Relaxed surfaces of Ge3I4Br2 (P-3m1)

Miller indices refer to the conventional cell with roughly a = 4.2 Å, c = 20.4 Å. A slab's termination, or an adsorbate's site, needn't be the most stable one. Unless it was free, the lattice is the bulk crystal's, which may come from another functional.

A (0001) slab (2 Br, 3 Ge and 4 I atoms), relaxed in r2SCAN+D4:
9
Lattice="4.1708 0 0 -2.0854 3.612 0 0 0 31.0823" pbc="T T F"
I 2.085 1.204 7.131
Ge 0 2.408 8.917
Br 0 0 10.435
I 2.085 1.204 13.766
Ge 0 0 15.541
I 0 2.408 17.316
Br 0 0 20.647
Ge 2.085 1.204 22.165
I 0 2.408 23.952

A (10-15) slab (8 Br, 12 Ge and 16 I atoms), relaxed in r2SCAN+D4:
36
Lattice="4.1708 0 0 2.0854 27.2209 0 0 0 26.5456" pbc="T T F"
I 4.171 12.598 7.132
I 4.171 2.649 7.549
Ge 2.085 5.064 8.206
Br 4.171 6.731 8.539
Ge 2.085 12.858 9.091
I 2.085 10.197 9.766
I 2.085 0.122 10.093
Ge 4.171 2.133 10.24
I 4.171 22.761 10.233
Ge 2.085 20.808 10.435
Br 4.171 18.508 10.457
Br 2.085 4.346 10.604
I 4.171 13.473 11.463
Ge 4.171 10.746 12.053
I 4.171 7.489 12.479
Br 2.085 16.552 13.018
Ge 4.171 18.308 12.974
I 2.085 20.75 13.152
I 2.085 24.966 13.394
Br 4.171 1.943 13.528
Ge 2.085 0.187 13.571
I 2.085 11.006 14.067
Ge 2.085 7.749 14.493
I 2.085 5.023 15.083
Br 4.171 14.149 15.942
Ge 2.085 24.908 16.11
Br 4.171 27.208 16.089
Ge 2.085 16.362 16.306
I 4.171 22.956 16.312
I 4.171 18.373 16.453
I 4.171 8.299 16.779
Ge 4.171 5.637 17.454
Br 2.085 11.765 18.007
Ge 4.171 13.432 18.339
I 2.085 15.847 18.997
I 2.085 5.897 19.413

A (10-15) slab (12 Br, 18 Ge and 24 I atoms), relaxed in r2SCAN+D4:
54
Lattice="4.1708 0 0 2.0854 27.2209 0 0 0 31.9507" pbc="T T F"
I 4.171 12.432 7.02
I 4.171 2.542 7.92
Ge 2.085 4.978 8.436
Br 4.171 6.659 8.673
Ge 2.085 12.77 8.971
I 2.085 10.119 9.73
Br 4.171 18.667 9.994
I 4.171 22.92 9.983
Ge 2.085 20.957 10.07
I 2.085 0.145 10.503
Ge 4.171 2.16 10.636
Br 2.085 4.381 10.87
I 4.171 13.445 11.298
Ge 4.171 10.712 11.968
I 4.171 7.577 12.546
Br 2.085 16.612 12.524
Ge 4.171 18.375 12.513
I 2.085 20.779 12.784
I 2.085 24.939 13.394
Ge 2.085 0.015 13.826
Br 4.171 1.796 13.922
I 2.085 11.063 13.992
Ge 2.085 7.991 14.582
I 2.085 5.152 15.21
Br 4.171 14.163 15.575
Ge 2.085 16.312 15.785
I 4.171 18.345 15.915
I 4.171 22.578 16.035
Ge 2.085 24.611 16.166
Br 4.171 26.761 16.376
I 4.171 8.55 16.741
Ge 4.171 5.711 17.368
I 4.171 2.639 17.959
Br 2.085 11.906 18.029
Ge 4.171 13.688 18.124
I 2.085 15.985 18.557
I 2.085 20.145 19.167
I 2.085 6.125 19.405
Ge 4.171 22.548 19.437
Br 2.085 24.311 19.427
Ge 2.085 2.991 19.983
I 2.085 0.257 20.652
Br 4.171 9.322 21.08
Ge 2.085 11.542 21.315
I 4.171 13.557 21.448
Ge 2.085 19.966 21.881
I 4.171 18.003 21.968
Br 4.171 22.256 21.956
I 4.171 3.583 22.221
Ge 4.171 0.933 22.98
Br 2.085 7.043 23.278
Ge 4.171 8.724 23.515
I 2.085 11.16 24.031
I 2.085 1.271 24.931

A (12-32) slab (18 Br, 27 Ge and 36 I atoms), relaxed in r2SCAN+D4:
81
Lattice="11.0349 0 0 3.1528 20.5492 0 0 0 26.4548" pbc="T T F"
I 6.214 7.974 7.089
Br 10.848 15.239 7.387
I 4.666 18.633 7.462
Ge 2.379 13.688 7.949
Ge 7.173 20.527 7.901
I 6.445 1.648 7.961
Ge 8.632 6.5 7.993
I 2.417 8.203 8.312
I 4.856 12.123 8.318
Br 7.222 15.328 8.612
Br 11.125 5.017 8.743
I 11.847 18.803 8.869
Ge 3.165 20.277 9.041
Ge 4.701 6.843 9.111
Ge 9.473 14.064 9.076
I 2.573 1.883 9.22
I 9.436 8.647 9.464
Br 3.022 15.44 9.552
Br 7.382 5.24 9.731
I 12.039 12.053 9.701
I 7.864 18.999 10.051
Ge 5.709 13.928 10.249
Ge 7.26 0.294 10.294
Ge 11.894 6.802 10.279
I 9.426 2.059 10.802
I 5.371 8.74 11.038
Br 10.092 15.611 11.047
Br 2.974 5.471 11.338
I 7.681 12.227 11.295
I 3.894 19.13 11.489
Ge 3.193 0.519 11.926
Ge 12.629 14.051 11.911
Ge 7.988 6.975 12.104
I 5.507 2.204 12.225
I 3.842 12.47 12.579
Br 10.15 5.635 12.749
I 1.639 9.042 12.757
Br 6.168 15.896 12.76
I 11.024 19.277 13.05
Ge 10.247 0.544 13.227
Ge 3.916 7.317 13.19
Ge 8.696 14.321 13.265
I 1.588 2.361 13.405
Br 6.444 5.742 13.694
I 10.972 12.595 13.697
Br 2.461 16.002 13.706
I 8.769 9.167 13.876
I 7.104 19.433 14.23
Ge 4.623 14.662 14.351
Ge 6.266 0.569 14.529
Ge 11.017 7.586 14.544
I 8.717 2.507 14.966
Br 9.637 16.166 15.116
I 4.93 9.411 15.16
Br 2.519 6.027 15.408
I 7.24 12.897 15.417
I 3.185 19.579 15.653
Ge 2.199 0.795 16.161
Ge 6.902 7.709 16.206
Ge 11.752 14.836 16.175
I 4.748 2.639 16.404
Br 5.23 16.398 16.724
I 11.607 9.585 16.754
Br 9.589 6.197 16.903
I 3.175 12.99 16.991
I 10.038 19.754 17.234
Ge 7.91 14.795 17.344
Ge 9.446 1.36 17.414
Ge 3.138 7.573 17.379
I 0.764 2.835 17.586
Br 12.522 16.62 17.712
Br 5.389 6.309 17.843
I 7.756 9.514 18.136
I 10.194 13.435 18.143
Ge 10.233 7.95 18.506
Ge 3.979 15.138 18.462
I 6.167 19.989 18.494
Ge 5.438 1.111 18.554
I 7.946 3.005 18.993
Br 1.763 6.399 19.068
I 6.397 13.664 19.366

A (12-32) slab (26 Br, 39 Ge and 52 I atoms), relaxed in r2SCAN+D4:
117
Lattice="11.0349 0 0 3.1528 20.5492 0 0 0 31.8672" pbc="T T F"
I 6.163 8.048 7.046
Br 10.863 15.23 7.249
I 4.662 18.601 7.382
Ge 7.158 20.54 7.843
I 6.416 1.642 7.886
Ge 2.34 13.636 7.927
Ge 8.581 6.485 7.973
I 2.352 8.219 8.236
I 4.806 12.072 8.288
Br 7.175 15.297 8.395
Br 11 5.033 8.613
I 11.82 18.777 8.798
Ge 9.488 14.052 8.923
Ge 4.671 6.875 9.02
Ge 3.165 20.202 8.999
I 2.527 1.873 9.168
I 9.385 8.643 9.465
Br 3.013 15.431 9.482
Br 7.32 5.25 9.709
I 11.979 12.067 9.703
I 7.85 19.004 9.998
Ge 5.674 14.016 10.074
Ge 7.233 0.268 10.235
Ge 11.795 6.838 10.166
I 9.441 2.016 10.747
Br 10.036 15.626 10.869
I 5.318 8.7 11.009
Br 2.892 5.41 11.22
I 7.684 12.282 11.17
I 3.9 19.049 11.438
Ge 3.204 0.519 11.866
I 5.478 2.248 12.071
Ge 7.957 7.001 12.15
Ge 12.601 14.132 12.051
Br 6.442 15.938 12.457
I 1.578 8.993 12.589
I 3.876 12.578 12.604
Br 10.129 5.628 12.681
Ge 8.387 14.443 12.948
Ge 3.637 7.192 13.026
I 10.978 19.303 12.964
Ge 10.135 0.485 13.135
I 1.582 2.337 13.4
Br 13.181 16.027 13.813
Br 6.541 5.76 13.861
I 8.599 9.217 13.914
I 11.068 12.635 13.892
I 7.063 19.509 14.252
Ge 6.308 0.8 14.536
Ge 11.05 7.35 14.633
Ge 4.663 14.442 14.632
I 8.712 2.484 14.792
Br 2.144 5.896 15.132
I 6.982 12.887 15.165
I 4.703 9.272 15.29
Br 9.459 16.226 15.315
I 3.166 19.596 15.706
Ge 2.365 0.907 15.934
Ge 11.683 14.76 15.866
Ge 7.234 7.603 16.001
I 4.716 2.767 16.162
Br 9.457 6.137 16.552
I 3.179 13.091 16.578
I 11.935 9.476 16.702
Br 5.738 16.467 16.736
I 10.205 19.879 17.075
Ge 3.219 7.921 17.236
Ge 7.867 15.013 17.235
Ge 9.456 1.014 17.331
I 0.819 2.855 17.616
I 7.849 9.728 17.975
I 10.318 13.146 17.953
Br 12.375 16.604 18.006
Br 5.736 6.336 18.054
I 6.3 20.026 18.467
Ge 5.629 1.329 18.733
Ge 4.245 15.172 18.842
I 7.939 3.06 18.903
Ge 10.529 7.92 18.919
Br 8.788 16.735 19.186
I 4.006 9.785 19.264
I 6.304 13.37 19.279
Br 1.44 6.425 19.41
Ge 10.96 15.362 19.717
Ge 6.316 8.231 19.817
I 13.439 20.115 19.797
Ge 1.525 1.295 20.001
I 3.982 3.314 20.429
Br 4.99 16.953 20.647
I 11.233 10.081 20.697
I 2.565 13.664 20.858
Br 8.881 6.737 20.998
I 9.476 20.347 21.12
Ge 8.532 1.546 21.632
Ge 7.122 15.526 21.702
Ge 2.208 8.347 21.793
I 11.067 3.359 21.87
I 6.938 10.296 22.164
Br 11.596 17.113 22.158
Br 4.869 6.932 22.385
I 9.531 13.72 22.402
I 5.355 20.49 22.699
Ge 3.211 15.489 22.847
Ge 4.717 2.161 22.868
Ge 9.429 8.311 22.944
I 7.097 3.586 23.069
Br 7.917 17.33 23.254
Br 11.742 7.066 23.472
I 3.076 10.292 23.579
I 5.53 14.144 23.631
Ge 5.542 8.727 23.94
Ge 10.336 15.879 23.894
I 9.349 0.172 23.981
Ge 0.724 1.823 24.024
I 3.22 3.763 24.485
Br 8.054 7.134 24.618
I 12.754 14.316 24.822

A (21-31) slab (18 Br, 27 Ge and 36 I atoms), relaxed in r2SCAN+D4:
81
Lattice="11.0349 0 0 3.941 20.4127 0 0 0 26.3229" pbc="T T F"
I 11.759 18.448 7.041
I 5.411 7.915 7.238
Br 2.994 15.019 7.584
Ge 7.88 6.257 7.847
Ge 14.244 20.224 7.833
I 8.02 11.895 7.903
Ge 5.467 13.512 7.866
I 1.704 1.459 8.218
Br 10.353 4.792 8.261
I 7.899 18.326 8.44
I 1.634 7.996 8.574
Br 10.393 14.939 8.847
Ge 10.26 19.744 8.91
Ge 3.9 6.451 9
Ge 12.609 13.572 9.061
Br 6.599 4.673 9.27
I 4.164 11.52 9.272
I 8.835 1.383 9.51
I 3.924 18.323 9.643
I 8.62 8.08 9.725
Br 6.137 14.89 9.797
Ge 11.094 6.2 10.185
Ge 8.855 13.24 10.154
Ge 6.459 20.098 10.22
I 10.825 11.372 10.854
I 4.696 1.329 11.049
Br 2.167 4.652 10.97
I 10.992 18.17 11.116
I 4.607 7.888 11.285
Br 13.269 14.73 11.257
Ge 4.739 13.019 11.82
Ge 13.435 19.975 11.897
Ge 7.204 5.951 11.983
I 6.996 11.347 12.197
Br 9.374 4.536 12.334
I 0.777 1.197 12.49
I 7.078 18.037 12.637
I 11.888 7.894 13.045
Br 9.343 14.684 13.018
Ge 3.131 6.078 13.098
Ge 11.845 13.056 13.225
Ge 9.458 19.774 13.161
Br 5.633 4.45 13.305
I 3.087 11.241 13.278
I 7.898 1.098 13.686
I 14.199 17.937 13.833
Br 5.602 14.598 13.989
I 7.98 7.788 14.126
Ge 7.772 13.184 14.34
Ge 5.482 19.573 14.426
Ge 10.237 6.116 14.503
I 10.369 11.247 15.038
Br 1.707 4.405 15.066
I 3.984 0.964 15.206
I 10.28 17.805 15.274
Br 12.809 14.482 15.353
I 4.151 7.762 15.469
Ge 3.882 12.935 16.138
Ge 12.458 19.449 16.102
Ge 6.12 5.895 16.169
Br 8.839 4.244 16.526
I 6.356 11.054 16.598
I 11.052 0.811 16.68
I 6.141 17.751 16.813
I 10.812 7.615 17.051
Br 8.377 14.461 17.053
Ge 2.367 5.562 17.262
Ge 11.075 12.684 17.323
Ge 8.657 19.803 17.413
Br 4.583 4.195 17.476
I 2.307 11.138 17.749
I 7.077 0.808 17.883
Br 4.623 14.342 18.062
I 13.271 17.675 18.105
I 6.956 7.24 18.42
Ge 9.509 5.622 18.457
Ge 7.096 12.878 18.476
Ge 4.673 19.323 18.489
Br 0.947 4.116 18.739
I 9.565 11.22 19.084
I 3.216 0.686 19.282

A (10-13) slab (16 Br, 24 Ge and 32 I atoms), relaxed in r2SCAN+D4:
72
Lattice="8.3416 0 0 2.0854 23.0702 0 0 0 27.0351" pbc="T T F"
Ge 2.093 23.015 7.245
Br 4.148 16.843 7.971
Br 8.406 16.873 7.966
Ge 6.059 15.136 8.145
Ge 1.912 15.165 8.118
I 4.23 12.681 8.231
I 8.352 12.656 8.225
I 2.092 20.402 8.161
I 6.262 20.297 8.415
I 2.038 0.883 8.754
I 6.315 0.88 8.75
I 8.336 8.248 8.791
I 4.167 8.252 8.794
Ge 2.077 6.387 9.396
Ge 6.256 6.387 9.394
Br 4.169 4.137 9.872
Br 8.341 4.194 9.869
Ge 4.289 21.303 10.205
Ge 8.228 21.303 10.205
Br 2.031 15.169 10.64
Br 6.205 15.204 10.639
Ge 8.349 12.98 10.945
Ge 4.171 12.973 10.974
I 2.081 11.013 11.323
I 6.242 11.006 11.352
I 4.145 18.681 11.607
I 8.365 18.68 11.611
I 6.26 22.402 12.007
I 2.074 6.892 12.077
I 6.251 6.888 12.077
I 2.09 22.346 12.242
Ge 4.181 4.43 12.377
Ge 8.346 4.472 12.383
Br 2.079 2.741 12.806
Br 6.248 2.741 12.797
Ge 2.085 19.809 13.461
Ge 6.257 19.545 13.575
Br 4.178 13.543 14.229
Br 8.35 13.543 14.238
Ge 6.252 11.812 14.652
Ge 2.075 11.854 14.658
I 6.252 17.008 14.794
I 4.182 9.392 14.959
I 8.346 9.396 14.958
I 2.082 16.953 15.028
I 4.196 20.674 15.428
I 8.318 20.674 15.425
I 4.175 5.27 15.712
I 8.355 5.278 15.683
Ge 2.085 3.311 16.061
Ge 6.249 3.304 16.09
Br 4.225 1.115 16.395
Br 8.393 1.08 16.396
Ge 4.053 18.052 16.83
Ge 8.455 18.051 16.83
Br 2.087 12.147 17.163
Br 6.256 12.09 17.166
Ge 4.179 9.897 17.639
Ge 8.342 9.897 17.641
I 2.089 8.032 18.241
I 6.262 8.036 18.244
I 4.219 15.401 18.281
I 8.283 15.404 18.285
I 2.08 19.057 18.621
I 2.026 3.603 18.804
I 6.245 3.628 18.81
Ge 0.197 1.148 18.89
Ge 4.344 1.119 18.917
I 6.249 18.952 18.874
Br 4.194 22.511 19.064
Br 8.277 22.481 19.069
Ge 6.248 16.339 19.79

A (10-13) slab (24 Br, 36 Ge and 48 I atoms), relaxed in r2SCAN+D4:
108
Lattice="8.3416 0 0 2.0854 23.0702 0 0 0 33.4127" pbc="T T F"
Ge 2.091 23.04 7.193
Br 4.101 16.823 8.01
Br 8.423 16.877 7.98
I 2.081 20.424 8.118
Ge 6.018 15.101 8.221
Ge 1.898 15.177 8.175
I 4.23 12.694 8.362
I 8.315 12.655 8.355
I 6.253 20.312 8.357
I 2.039 0.905 8.697
I 6.314 0.91 8.691
I 4.14 8.395 8.742
I 8.299 8.388 8.726
Ge 2.009 6.483 9.242
Ge 6.204 6.5 9.237
Br 4.18 4.238 9.629
Br 8.36 4.318 9.621
Ge 4.277 21.324 10.145
Ge 8.233 21.327 10.151
Br 1.993 15.199 10.72
Br 6.185 15.247 10.708
Ge 4.16 13.017 11.129
Ge 8.365 13.055 11.056
I 2.062 11.058 11.43
I 6.216 11.047 11.519
I 8.361 18.714 11.55
I 4.152 18.709 11.555
I 2.001 6.896 11.945
I 6.196 6.89 11.949
I 6.248 22.405 11.975
Ge 4.274 4.459 12.152
Ge 8.421 4.529 12.188
I 2.074 22.364 12.163
Br 6.189 2.741 12.529
Br 2 2.755 12.567
Ge 2.085 19.803 13.409
Ge 6.255 19.622 13.508
Br 4.326 13.516 14.282
Br 8.325 13.462 14.389
Ge 6.128 11.729 14.637
I 6.262 17.015 14.728
Ge 1.891 11.688 14.765
I 2.087 16.968 14.838
I 4.211 9.366 14.851
I 8.423 9.382 14.873
I 8.397 5.195 15.381
I 4.2 20.677 15.371
I 8.324 20.663 15.381
I 4.158 5.143 15.464
Ge 2.007 3.229 15.701
Ge 6.116 3.041 15.809
Br 8.394 0.983 16.103
Br 4.309 1.05 16.069
Ge 4.113 17.984 16.714
Ge 8.399 17.977 16.699
Br 6.118 11.84 17.344
Br 2.033 11.908 17.309
Ge 4.311 9.85 17.603
Ge 8.42 9.662 17.711
I 6.269 7.748 17.949
I 2.03 7.696 18.032
I 4.188 15.298 18.032
I 8.313 15.284 18.042
I 2.004 3.509 18.54
Ge 0.195 1.203 18.648
I 6.216 3.525 18.561
I 2.084 18.993 18.574
I 6.25 18.946 18.684
Ge 4.299 1.161 18.776
Br 4.187 22.499 19.024
Br 8.186 22.445 19.13
Ge 6.257 16.339 19.905
Ge 2.086 16.158 20.003
Br 8.427 10.136 20.845
Br 4.238 10.15 20.883
Ge 2.006 8.362 21.225
I 2.097 13.597 21.249
Ge 6.153 8.431 21.26
I 6.265 13.556 21.438
I 4.231 6 21.464
I 8.426 5.995 21.467
I 4.211 1.844 21.893
I 4.152 17.247 21.863
I 8.361 17.252 21.858
I 8.365 1.833 21.982
Ge 8.353 22.944 22.284
Ge 4.148 22.906 22.357
Br 6.328 20.714 22.705
Br 2.177 20.762 22.693
Ge 4.279 14.634 23.262
Ge 8.236 14.637 23.268
Br 2.067 8.572 23.792
Br 6.247 8.653 23.784
Ge 4.223 6.391 24.176
Ge 8.418 6.408 24.171
I 2.128 4.503 24.687
I 6.287 4.496 24.671
I 4.113 11.981 24.722
I 8.387 11.986 24.716
I 2.112 0.236 25.058
I 6.197 0.197 25.051
I 6.26 15.649 25.056
Ge 2.273 20.784 25.238
Ge 6.494 20.86 25.192
I 2.089 15.537 25.295
Br 4.089 19.084 25.432
Br 8.412 19.138 25.402
Ge 2.08 12.921 26.22

A (11-23) slab (12 Br, 18 Ge and 24 I atoms), relaxed in r2SCAN+D4:
54
Lattice="7.224 0 0 3.612 21.3062 0 0 0 25.2902" pbc="T T F"
I 4.84 10.519 6.987
I 8.388 17.344 6.975
Br 3.686 3.133 7.162
Ge 1.12 4.647 7.619
Ge 2.486 12.074 7.723
Ge 3.643 18.99 7.665
I 5.993 6.31 7.998
I 6.078 20.648 8.074
Br 7.156 13.513 8.282
Br 7.331 2.666 8.71
I 8.478 9.817 8.743
I 4.747 16.76 8.806
Ge 4.745 4.09 9.172
Ge 7.241 18.419 9.242
Ge 6.1 11.514 9.276
I 2.366 5.767 9.813
Br 3.508 12.938 9.809
I 9.713 20.077 9.89
I 8.402 15.953 11.191
Br 3.711 1.79 11.302
I 4.785 8.943 11.264
Ge 1.156 3.239 11.822
Ge 3.61 17.59 11.813
Ge 2.454 10.623 11.901
I 6.058 4.967 12.293
Br 7.14 12.096 12.338
I 6.056 19.303 12.284
Br 7.309 1.249 12.952
I 8.39 8.379 12.997
I 4.78 15.349 13.006
Ge 4.77 2.723 13.389
Ge 6.068 10.107 13.468
Ge 7.226 17.062 13.477
I 2.439 4.402 14.026
Br 3.513 11.556 13.989
I 9.658 18.698 14.099
I 8.347 14.575 15.4
Br 3.716 0.408 15.481
I 4.858 7.578 15.478
Ge 1.124 1.831 16.015
Ge 3.595 16.233 16.048
Ge 2.479 9.256 16.119
I 5.97 3.528 16.547
I 6.089 17.891 16.485
Br 7.117 10.679 16.58
Br 3.68 21.139 17.009
I 4.758 14.004 17.217
I 1.231 7.036 17.292
Ge 4.738 1.272 17.567
Ge 7.193 15.662 17.626
Ge 6.104 8.699 17.671
Br 3.538 10.212 18.128
I 2.384 2.827 18.303
I 9.672 17.308 18.315

A (01-14) slab (12 Br, 18 Ge and 24 I atoms), relaxed in r2SCAN+D4:
54
Lattice="4.1708 0 0 0 24.9712 0 0 0 34.8885" pbc="T T F"
Br 0 12.97 7.162
Ge 2.085 12.269 8.701
I 0 5.104 9.128
Br 2.085 14.475 9.881
I 2.085 22.99 9.886
I 2.085 18.573 9.992
Ge 0 20.546 10.061
I 0 11.14 10.948
Ge 2.085 4.738 11.049
I 2.085 7.356 11.861
Ge 0 13.698 11.967
Ge 2.085 23.066 12.69
I 0 0.156 12.826
I 0 20.765 12.803
Br 0 16.766 13.082
Br 0 4.151 13.23
I 2.085 13.115 13.891
Ge 0 6.525 14.122
Ge 2.085 16.283 14.794
I 0 9.73 15.077
Br 2.085 18.672 15.813
Br 2.085 6.1 15.852
I 2.085 22.8 15.92
I 2.085 2.134 16
Ge 0 24.884 16.023
I 0 15.33 16.925
Ge 2.085 9.098 17
Ge 0 17.963 17.888
I 2.085 11.731 17.963
Ge 2.085 2.177 18.866
I 0 24.927 18.889
I 0 4.261 18.969
Br 0 20.961 19.036
Br 0 8.389 19.075
I 2.085 17.331 19.812
Ge 0 10.778 20.095
Ge 2.085 20.536 20.766
I 0 13.946 20.998
Br 2.085 22.91 21.658
Br 2.085 10.295 21.806
I 2.085 1.933 22.062
I 2.085 6.296 22.086
Ge 0 3.995 22.199
Ge 2.085 13.363 22.922
I 0 19.705 23.028
Ge 0 22.323 23.84
I 2.085 15.921 23.941
Ge 2.085 6.515 24.828
I 0 8.488 24.896
I 0 4.071 25.002
Br 0 12.586 25.008
I 2.085 21.957 25.76
Ge 0 14.792 26.188
Br 2.085 14.091 27.726

A (0 1 -1 11) slab (14 Br, 21 Ge and 28 I atoms), relaxed in r2SCAN+D4 with the first 29 atoms held:
63
Lattice="4.1708 0 0 -2.0854 44.6481 0 0 0 28.2642" pbc="T T F"
I 2.085 30.458 11.453
I 0 23.481 11.868
I 0 1.689 12.148
Br 2.085 16.606 12.083
Ge 2.085 13.774 12.328
Ge 0 28.577 12.484
Ge 2.085 43.379 12.641
I 2.085 10.816 12.821
Br 2.085 40.548 12.886
I 0 33.672 13.101
I 2.085 26.695 13.515
Br 0 19.82 13.731
I 2.085 4.904 13.796
Ge 0 16.988 13.976
Ge 2.085 31.791 14.132
Ge 2.085 1.945 14.289
I 0 14.03 14.468
Br 0 43.762 14.533
I 2.085 36.887 14.749
I 0 29.909 15.163
I 0 8.118 15.444
Br 2.085 23.034 15.378
Ge 2.085 20.203 15.623
Ge 0 35.005 15.78
Ge 0 5.16 15.936
I 2.085 17.244 16.116
Br 0 2.328 16.181
I 0 40.101 16.396
I 2.085 33.124 16.811
Br 0 7.662 6.929
I 0 36.462 7.446
I 2.085 24.014 8.19
Ge 2.085 7.694 8.629
Br 2.085 10.227 8.69
I 2.085 39.732 8.83
Ge 2.085 37.002 9.338
Ge 0 22.005 9.499
I 0 27.269 9.748
I 2.085 20.212 10.303
Br 0 13.47 10.467
I 0 43.178 10.507
Ge 2.085 25.391 10.67
Ge 0 10.482 10.783
I 0 7.689 11.09
Ge 0 40.095 11.073
Br 0 37.514 11.46
Br 0 26.068 16.804
I 2.085 11.245 17.174
Ge 0 23.487 17.191
Ge 2.085 8.452 17.481
Ge 2.085 38.19 17.594
Br 2.085 5.464 17.797
I 0 20.403 17.758
I 2.085 43.37 17.961
I 0 36.313 18.517
Ge 0 41.577 18.766
Ge 2.085 26.58 18.926
I 2.085 23.85 19.434
Br 0 8.707 19.574
Ge 0 11.24 19.635
I 2.085 39.568 20.075
I 0 27.12 20.818
Br 2.085 11.272 21.335

A (01-12) slab (8 Br, 12 Ge and 16 I atoms), relaxed in r2SCAN+D4:
36
Lattice="4.1708 0 0 0 21.6102 0 0 0 27.889" pbc="T T F"
Br 0 14.487 7.118
I 0 6.923 7.212
I 0 18.436 8.034
Ge 2.085 13.511 8.499
Ge 2.085 20.259 8.758
Ge 2.085 5.993 8.937
I 0 1.041 9.357
Br 2.085 15.413 10.128
I 0 11.947 10.446
I 2.085 8.25 10.482
Br 0 4.804 10.847
I 2.085 19.548 11.417
Ge 0 0.212 12.042
Ge 0 14.2 12.012
Ge 0 6.796 12.408
I 2.085 2.085 12.81
I 2.085 13.16 13.725
Br 0 16.909 13.934
Br 2.085 5.908 13.955
I 0 9.657 14.164
I 0 20.733 15.079
Ge 2.085 16.021 15.481
Ge 2.085 0.996 15.847
Ge 2.085 8.618 15.877
I 0 3.27 16.472
Br 2.085 18.013 17.042
I 2.085 10.871 17.443
I 0 14.568 17.407
Br 0 7.405 17.761
I 2.085 0.166 18.531
Ge 0 16.825 18.952
Ge 0 2.558 19.131
Ge 0 9.307 19.39
I 2.085 4.382 19.855
I 2.085 15.894 20.677
Br 2.085 8.33 20.771

A (01-12) slab (12 Br, 18 Ge and 24 I atoms), relaxed in r2SCAN+D4:
54
Lattice="4.1708 0 0 0 21.6102 0 0 0 34.6974" pbc="T T F"
I 0 6.792 7.035
Br 0 14.389 7.138
I 0 18.352 8.016
Ge 2.085 13.442 8.538
Ge 2.085 20.185 8.726
Ge 2.085 5.924 8.789
I 0 0.949 9.305
Br 2.085 15.38 10.127
I 2.085 8.226 10.266
I 0 11.932 10.521
Br 0 4.778 10.736
I 2.085 19.486 11.397
Ge 0 0.122 12.016
Ge 0 14.225 12.034
Ge 0 6.803 12.245
I 2.085 2.042 12.712
Br 2.085 5.912 13.788
I 2.085 13.209 13.771
Br 0 16.915 13.951
I 0 9.636 14.101
I 0 20.751 15.035
Ge 2.085 15.993 15.487
Ge 2.085 1.122 15.676
Ge 2.085 8.489 15.768
I 0 3.284 16.211
Br 2.085 17.988 17.15
I 0 14.487 17.267
I 2.085 10.745 17.43
Br 0 7.245 17.547
I 2.085 0.338 18.486
Ge 0 16.744 18.93
Ge 0 2.5 19.021
Ge 0 9.24 19.21
I 2.085 4.482 19.663
I 2.085 15.596 20.597
Br 2.085 8.317 20.746
I 0 12.024 20.926
Br 0 19.321 20.909
I 0 1.581 21.985
Ge 2.085 18.429 22.452
Ge 2.085 3.501 22.682
Ge 2.085 11.008 22.663
I 0 5.746 23.301
Br 2.085 20.454 23.961
I 2.085 13.301 24.176
I 0 17.007 24.431
Br 0 9.852 24.57
I 2.085 2.674 25.392
Ge 0 19.308 25.908
Ge 0 5.047 25.972
Ge 0 11.791 26.16
I 2.085 6.881 26.682
Br 2.085 10.843 27.56
I 2.085 18.441 27.663

A (01-11) slab (8 Br, 12 Ge and 16 I atoms), relaxed in r2SCAN+D4:
36
Lattice="4.1708 0 0 -2.0854 20.6848 0 0 0 30.2802" pbc="T T F"
Br 0 15.151 7.202
Ge 2.085 13.929 8.374
I 0 18.884 8.713
I 2.085 8.107 9.535
Ge 2.085 20.572 9.713
I 0 12.018 9.97
Br 2.085 15.489 10.336
I 2.085 2.153 10.695
Ge 0 6.957 11.123
Ge 0 13.93 11.933
I 2.085 19.435 12.22
Br 2.085 5.559 12.875
I 0 8.985 12.956
Ge 2.085 0.88 13.208
I 2.085 12.606 13.454
Br 0 16.361 14.187
I 0 2.595 14.289
Ge 2.085 7.322 14.686
Ge 2.085 15.255 15.594
I 0 19.982 15.991
Br 0 6.216 16.094
I 2.085 9.971 16.826
Ge 0 1.013 17.072
I 0 13.592 17.325
Br 2.085 17.018 17.405
I 2.085 3.142 18.061
Ge 0 8.647 18.347
Ge 0 15.62 19.158
I 2.085 20.424 19.586
Br 2.085 7.088 19.944
I 0 10.559 20.311
Ge 2.085 2.005 20.567
I 2.085 14.47 20.746
I 0 3.693 21.567
Ge 2.085 8.648 21.906
Br 0 7.426 23.079

A (01-11) slab (12 Br, 18 Ge and 24 I atoms), relaxed in r2SCAN+D4:
54
Lattice="4.1708 0 0 -2.0854 20.6848 0 0 0 37.3932" pbc="T T F"
Br 0 15.06 7.169
Ge 2.085 13.872 8.375
I 0 18.778 8.674
I 2.085 8.186 9.457
Ge 2.085 20.472 9.67
I 0 12.026 10.031
Br 2.085 15.483 10.301
I 2.085 2.031 10.628
Ge 0 6.999 11.023
Ge 0 13.99 11.943
I 2.085 19.34 12.189
Br 2.085 5.555 12.72
I 0 8.99 12.909
Ge 2.085 0.767 13.165
I 2.085 12.68 13.488
I 0 2.547 14.165
Br 0 16.351 14.26
Ge 2.085 7.305 14.568
Ge 2.085 15.189 15.625
Br 0 6.164 15.941
I 0 19.989 15.982
I 2.085 9.818 16.757
Ge 0 1.16 16.936
I 0 13.451 17.155
Br 2.085 16.907 17.585
I 2.085 3.207 17.809
Ge 0 8.416 18.245
Ge 0 15.423 19.148
I 2.085 20.631 19.585
Br 2.085 6.932 19.808
I 0 10.387 20.239
Ge 2.085 1.994 20.457
I 2.085 14.02 20.636
I 0 3.849 21.412
Br 0 17.674 21.452
Ge 2.085 8.649 21.768
Ge 2.085 16.534 22.825
Br 0 7.487 23.133
I 2.085 0.607 23.228
I 2.085 11.158 23.905
Ge 0 2.387 24.228
I 0 14.849 24.484
Br 2.085 18.283 24.673
I 2.085 4.498 25.204
Ge 0 9.848 25.45
Ge 0 16.839 26.37
I 0 1.123 26.765
Br 2.085 8.355 27.093
I 0 11.812 27.362
Ge 2.085 3.366 27.723
I 2.085 15.652 27.936
I 0 5.06 28.719
Ge 2.085 9.967 29.018
Br 0 8.778 30.225
